Relaxed structures: Pmn21 Cu2HgSiSe4(110) on R-3m RbHoSe2(10-11)

2 cells of Cu2HgSiSe4(110) on 4 of RbHoSe2(10-11), with [1-10] along [2-31-1]; the film is strained by +0.1% and −3.3% in the plane and +1.8% along its normal. The learned potential PET-MAD placed the film on the substrate, for up to three pairs of terminations. DFT then relaxed up to 6 Å on each side of the interface, with the rest of the substrate held and the rest of the film rigid, and the same atoms of each slab alone.

The interface (40 Cu, 20 Hg, 24 Ho, 24 Rb, 128 Se and 20 Si atoms), relaxed in r2SCAN+rVV10:
256
Lattice="-6.2643 -7.9901 0 10.4405 -7.9901 0 0 0 61.44" pbc="T T F"
Rb -2.116 -11.022 6.503
Rb 6.237 -11.022 6.503
Se -0.021 -8.677 7.524
Se 8.331 -8.677 7.524
Se -4.15 -8.612 7.485
Se 4.203 -8.613 7.485
Ho 4.162 -15.261 8.67
Ho 2.074 -7.271 8.67
Ho -2.073 -7.225 8.708
Ho 6.279 -7.225 8.708
Se 6.249 -13.318 9.407
Se 4.16 -5.328 9.407
Se 2.102 -13.378 9.463
Se 0.014 -5.388 9.463
Rb 0.052 -10.816 10.183
Rb 4.125 -10.797 10.16
Rb -2.036 -2.826 10.183
Rb 2.037 -2.807 10.16
Se -2.098 -8.249 11.268
Se 2.099 -8.242 11.259
Se 6.254 -8.249 11.268
Se 0.011 -0.252 11.259
Ho -4.177 -6.423 12.121
Ho 0.002 -6.443 12.13
Ho 4.176 -6.423 12.121
Ho 8.355 -6.443 12.13
Se 0 -12.725 13.105
Se 4.176 -12.725 13.105
Se -2.088 -4.735 13.105
Se 2.088 -4.735 13.105
Rb -2.088 -10.173 13.935
Rb 2.088 -10.173 13.935
Rb 6.264 -10.173 13.935
Rb 0 -2.183 13.935
Se -4.176 -7.621 14.765
Se 0 -7.621 14.765
Se 4.176 -7.621 14.765
Se 8.352 -7.621 14.765
Ho 4.176 -13.895 15.723
Ho -2.088 -5.905 15.723
Ho 2.088 -5.905 15.723
Ho 6.264 -5.905 15.723
Se 2.088 -12.179 16.681
Se 6.264 -12.179 16.681
Se 0 -4.189 16.681
Se 4.176 -4.189 16.681
Rb 0 -9.627 17.511
Rb 4.176 -9.627 17.511
Rb 8.352 -9.627 17.511
Rb 2.088 -1.637 17.511
Se 4.176 -15.065 18.341
Se -2.088 -7.075 18.341
Se 2.088 -7.075 18.341
Se 6.264 -7.075 18.341
Ho 2.088 -13.349 19.298
Ho -4.176 -5.359 19.298
Ho 0 -5.359 19.298
Ho 4.176 -5.359 19.298
Se 0 -11.633 20.256
Se 4.176 -11.633 20.256
Se -2.088 -3.643 20.256
Se 2.088 -3.643 20.256
Rb -2.088 -9.081 21.086
Rb 2.088 -9.082 21.086
Rb 6.264 -9.082 21.086
Rb 0 -1.091 21.086
Se -4.176 -6.53 21.916
Se 0 -6.53 21.916
Se 4.176 -6.53 21.916
Se 8.352 -6.53 21.916
Ho 4.186 -12.823 22.856
Ho -2.098 -4.835 22.851
Ho 2.075 -4.838 22.861
Ho 6.28 -4.839 22.879
Se 2.08 -11.06 23.743
Se 6.283 -11.024 23.686
Se -2.108 -11.066 23.802
Se 0.018 -3.061 23.784
Rb 4.205 -8.447 24.62
Rb -0.054 -8.437 24.677
Rb 8.413 -8.473 24.836
Rb -4.197 -8.53 25.2
Se 4.2 -13.876 25.529
Se 2.082 -5.995 25.499
Se -2.14 -5.94 25.477
Se 6.305 -5.924 25.629
Ho 6.258 -12.013 26.225
Ho 2.226 -12.04 26.321
Ho -0.114 -4.175 26.286
Ho 4.151 -4.183 26.29
Se 0.017 -10.463 27.199
Se 4.214 -10.387 27.209
Se -2.11 -2.693 27.405
Se 2.018 -2.974 27.605
Rb 6.415 -8.161 28.528
Rb 1.986 -7.832 28.58
Se 2.707 -12.919 29.537
Se -2.266 -8.831 29.506
Hg 0.42 -11.512 29.557
Cu 2.953 -3.056 29.806
Hg -4.551 -7.914 30.02
Se 4.459 -4.935 30.013
Se 9.728 -8.726 30.131
Cu 8.524 -6.834 30.783
Se -0.365 -5.995 30.753
Se 4.702 -10.016 30.898
Si 4.054 -12.136 31.248
Se 5.933 -13.486 31.275
Si -1.112 -8.052 31.308
Cu -2.267 -4.789 31.289
Se 0.651 -9.572 31.404
Cu 2.864 -8.9 31.727
Se 1.537 -3.101 31.801
Se 6.595 -7.229 32.01
Si 4.89 -5.696 32.124
Si -0.273 -1.721 32.14
Se 8.201 -10.806 32.531
Se 2.91 -6.74 32.58
Cu 0.987 -5.282 32.591
Cu 6.218 -9.5 32.652
Se 3.015 -12.17 33.323
Se -2.215 -8.08 33.328
Cu -4.21 -6.761 33.275
Cu 1.051 -10.837 33.386
Se 5.352 -4.203 33.801
Hg 3.213 -2.628 33.806
Se 0.204 -0.238 33.829
Hg 8.505 -6.688 33.862
Se 0.164 -5.567 34.82
Se 5.359 -9.575 34.861
Hg 3.296 -7.984 34.903
Hg -1.919 -4.004 34.907
Cu 4.462 -11.722 35.208
Cu -0.758 -7.727 35.208
Se 6.235 -13.313 35.279
Se 1.014 -9.318 35.279
Cu 5.391 -5.201 36
Cu 0.17 -1.206 36
Se 7.268 -6.665 36.237
Se 2.047 -2.67 36.237
Si 6.662 -8.835 36.581
Si 1.441 -4.84 36.581
Se 8.547 -10.131 36.766
Se 3.327 -6.136 36.766
Se 3.053 -11.818 37.123
Se -2.167 -7.823 37.123
Si 1.305 -10.349 37.307
Si -3.915 -6.354 37.307
Se 4.561 -15.454 37.653
Se -0.659 -11.459 37.653
Cu 2.651 -14.046 37.889
Cu -2.569 -10.051 37.889
Se 5.588 -8.806 38.609
Se 0.368 -4.811 38.609
Cu 3.573 -7.528 38.679
Cu -1.647 -3.533 38.679
Hg 4.791 -11.339 39.082
Se 1.689 -8.923 39.061
Hg -0.429 -7.344 39.082
Se -3.531 -4.928 39.061
Se 7.989 -6.224 40.088
Hg 5.905 -4.602 40.071
Se 2.769 -2.229 40.088
Hg 0.685 -0.606 40.071
Se 8.849 -9.979 40.541
Cu 7.076 -8.387 40.469
Se 3.628 -5.984 40.541
Cu 1.856 -4.393 40.469
Cu 1.74 -9.857 41.261
Cu -3.48 -5.861 41.261
Se 3.617 -11.321 41.499
Se -1.603 -7.326 41.499
Si 3.011 -13.491 41.843
Si -2.209 -9.496 41.843
Se 4.897 -14.787 42.028
Se -0.323 -10.792 42.028
Se 5.667 -8.484 42.384
Se 0.447 -4.489 42.384
Si 3.919 -7.015 42.569
Si -1.301 -3.02 42.569
Se 7.175 -12.12 42.914
Se 1.955 -8.124 42.914
Cu 5.265 -10.712 43.151
Cu 0.045 -6.717 43.151
Se 1.938 -13.461 43.871
Cu -0.077 -12.184 43.941
Se -3.282 -9.466 43.871
Cu -5.298 -8.189 43.941
Hg 7.405 -8.005 44.344
Se 4.303 -5.589 44.323
Hg 2.185 -4.01 44.344
Se -0.917 -1.594 44.323
Se 4.338 -10.88 45.349
Hg 2.255 -9.257 45.332
Se -0.882 -6.885 45.349
Hg -2.966 -5.262 45.332
Cu 3.426 -13.043 45.731
Cu -1.794 -9.048 45.731
Se 5.198 -14.635 45.803
Se -0.022 -10.64 45.803
Cu 4.354 -6.522 46.523
Cu -0.866 -2.527 46.523
Se 6.231 -7.987 46.761
Se 1.011 -3.992 46.761
Si 5.626 -10.157 47.105
Si 0.405 -6.162 47.105
Se 7.511 -11.453 47.289
Se 2.291 -7.458 47.289
Se 2.017 -13.14 47.646
Se -3.203 -9.145 47.646
Si 0.269 -11.671 47.831
Si -4.951 -7.675 47.831
Se 9.789 -8.785 48.176
Se 4.569 -4.79 48.176
Cu 7.879 -7.378 48.412
Cu 2.659 -3.383 48.412
Se 4.552 -10.127 49.132
Se -0.668 -6.132 49.132
Cu 2.537 -8.85 49.202
Cu -2.684 -4.855 49.202
Hg 3.755 -12.661 49.605
Se 0.653 -10.245 49.585
Hg -1.466 -8.666 49.605
Se -4.567 -6.25 49.585
Se 6.884 -7.609 50.576
Hg 4.792 -5.977 50.609
Se 1.664 -3.614 50.576
Hg -0.429 -1.982 50.609
Se 7.772 -11.381 51.124
Cu 5.987 -9.778 51.108
Se 2.552 -7.386 51.124
Cu 0.767 -5.783 51.108
Se 2.467 -12.612 51.907
Cu 0.691 -10.939 51.852
Se -2.753 -8.617 51.907
Cu -4.529 -6.944 51.852
Si 8.188 -6.797 52.278
Si 2.967 -2.802 52.278
Se 10.107 -8.032 52.458
Se 4.887 -4.037 52.458
Cu 4.514 -12.281 52.972
Cu -0.707 -8.286 52.972
Se 4.596 -9.916 53.057
Se -0.624 -5.921 53.057
Si 2.811 -8.449 53.166
Si -2.409 -4.454 53.166
Se 0.988 -9.614 53.781
Cu 5.019 -5.931 53.803
Se -4.232 -5.619 53.781
Cu -0.201 -1.935 53.803
Hg 6.831 -9.221 54.297
Se 7.187 -6.656 54.32
Hg 1.611 -5.226 54.297
Se 1.967 -2.661 54.32
Se 3.297 -7.047 54.917
Se -1.923 -3.052 54.917

The strained slab of Pmn21 Cu2HgSiSe4(110) alone (40 Cu, 20 Hg, 80 Se and 20 Si atoms), relaxed in r2SCAN+rVV10:
160
Lattice="-6.2643 -7.9901 0 10.4405 -7.9901 0 0 0 40.32" pbc="T T F"
Se 2.874 -12.853 7.444
Se -2.345 -8.858 7.444
Hg 0.643 -11.765 8.07
Se 9.728 -8.727 8.053
Hg -4.578 -7.771 8.069
Se 4.508 -4.732 8.053
Cu 8.473 -6.811 8.543
Cu 3.253 -2.816 8.543
Se 4.809 -9.999 8.661
Se -0.412 -6.003 8.662
Si 4.113 -12.055 9.217
Si -1.108 -8.059 9.218
Se 5.994 -13.412 9.287
Se 0.775 -9.416 9.288
Cu 3.03 -8.75 9.411
Cu -2.191 -4.755 9.412
Se 6.618 -7.156 9.901
Se 1.398 -3.161 9.901
Si 4.897 -5.641 10.112
Si -0.323 -1.647 10.112
Se 8.152 -10.709 10.517
Cu 6.119 -9.405 10.542
Se 2.933 -6.714 10.517
Cu 0.9 -5.41 10.542
Cu 1.027 -10.76 11.247
Cu -4.193 -6.764 11.247
Se 3.024 -12.076 11.259
Se -2.197 -8.081 11.259
Hg 8.456 -6.599 11.77
Se 5.389 -4.155 11.785
Hg 3.235 -2.604 11.77
Se 0.169 -0.16 11.785
Se 5.363 -9.544 12.794
Hg 3.295 -7.96 12.848
Se 0.143 -5.549 12.794
Hg -1.925 -3.965 12.848
Se 6.239 -13.288 13.227
Cu 4.466 -11.697 13.155
Se 1.018 -9.293 13.227
Cu -0.754 -7.702 13.155
Cu 5.395 -5.176 13.947
Cu 0.174 -1.181 13.947
Se 7.272 -6.64 14.185
Se 2.051 -2.645 14.185
Si 6.666 -8.81 14.529
Si 1.445 -4.816 14.529
Se 8.551 -10.106 14.714
Se 3.331 -6.111 14.714
Se 3.057 -11.793 15.07
Se -2.163 -7.798 15.07
Si 1.309 -10.324 15.255
Si -3.911 -6.329 15.255
Se 4.565 -15.429 15.6
Se -0.655 -11.434 15.6
Cu 2.655 -14.021 15.837
Cu -2.565 -10.026 15.837
Se 5.592 -8.781 16.557
Cu 3.577 -7.503 16.627
Se 0.372 -4.786 16.557
Cu -1.644 -3.508 16.627
Hg 4.795 -11.314 17.03
Se 1.693 -8.898 17.009
Hg -0.425 -7.319 17.03
Se -3.527 -4.903 17.009
Se 7.993 -6.199 18.035
Hg 5.909 -4.577 18.018
Se 2.772 -2.204 18.035
Hg 0.688 -0.582 18.018
Cu 7.08 -8.363 18.417
Cu 1.86 -4.368 18.417
Se 8.852 -9.954 18.489
Se 3.632 -5.959 18.489
Cu 1.744 -9.832 19.209
Cu -3.476 -5.837 19.209
Se 3.621 -11.296 19.447
Se -1.599 -7.301 19.447
Si 3.015 -13.466 19.791
Si -2.205 -9.471 19.791
Se 4.901 -14.762 19.976
Se -0.319 -10.767 19.976
Se 5.671 -8.459 20.332
Se 0.451 -4.464 20.332
Si 3.923 -6.99 20.517
Si -1.297 -2.995 20.517
Se 7.179 -12.095 20.862
Se 1.959 -8.1 20.862
Cu 5.269 -10.687 21.098
Cu 0.049 -6.692 21.098
Se 1.942 -13.436 21.818
Se -3.278 -9.441 21.818
Cu -0.073 -12.159 21.888
Cu -5.294 -8.164 21.888
Hg 7.409 -7.98 22.291
Se 4.307 -5.564 22.271
Hg 2.189 -3.985 22.291
Se -0.913 -1.569 22.271
Se 4.342 -10.855 23.297
Hg 2.258 -9.232 23.28
Se -0.878 -6.86 23.297
Hg -2.962 -5.237 23.28
Cu 3.43 -13.018 23.678
Cu -1.79 -9.023 23.678
Se 5.202 -14.61 23.75
Se -0.018 -10.615 23.75
Cu 4.358 -6.497 24.471
Cu -0.862 -2.502 24.471
Se 6.235 -7.962 24.708
Se 1.015 -3.967 24.708
Si 5.629 -10.132 25.052
Si 0.409 -6.137 25.052
Se 7.515 -11.428 25.237
Se 2.295 -7.433 25.237
Se 2.021 -13.115 25.593
Se -3.199 -9.12 25.593
Si 0.273 -11.646 25.778
Si -4.948 -7.651 25.778
Se 9.793 -8.76 26.124
Se 4.573 -4.765 26.124
Cu 7.883 -7.353 26.36
Cu 2.663 -3.358 26.36
Se 4.556 -10.102 27.08
Cu 2.541 -8.825 27.15
Se -0.664 -6.107 27.08
Cu -2.68 -4.83 27.15
Se 0.657 -10.22 27.532
Se -4.564 -6.225 27.532
Hg 3.759 -12.636 27.553
Hg -1.462 -8.641 27.553
Se 6.888 -7.585 28.523
Se 1.668 -3.589 28.523
Hg 4.795 -5.952 28.556
Hg -0.425 -1.957 28.556
Se 7.776 -11.356 29.071
Cu 5.991 -9.753 29.056
Se 2.556 -7.361 29.071
Cu 0.771 -5.758 29.056
Cu 0.695 -10.914 29.799
Cu -4.525 -6.919 29.799
Se 2.471 -12.587 29.855
Se -2.749 -8.592 29.855
Si 8.191 -6.772 30.226
Si 2.971 -2.777 30.226
Se 10.111 -8.007 30.406
Se 4.891 -4.012 30.406
Cu 4.518 -12.256 30.92
Cu -0.703 -8.261 30.92
Se 4.6 -9.892 31.004
Se -0.62 -5.896 31.004
Si 2.815 -8.424 31.114
Si -2.405 -4.429 31.114
Se 0.992 -9.589 31.728
Se -4.228 -5.594 31.728
Cu 5.023 -5.906 31.751
Cu -0.198 -1.91 31.751
Hg 6.835 -9.196 32.245
Hg 1.615 -5.201 32.245
Se 7.191 -6.631 32.268
Se 1.971 -2.636 32.268
Se 3.301 -7.022 32.864
Se -1.919 -3.027 32.864
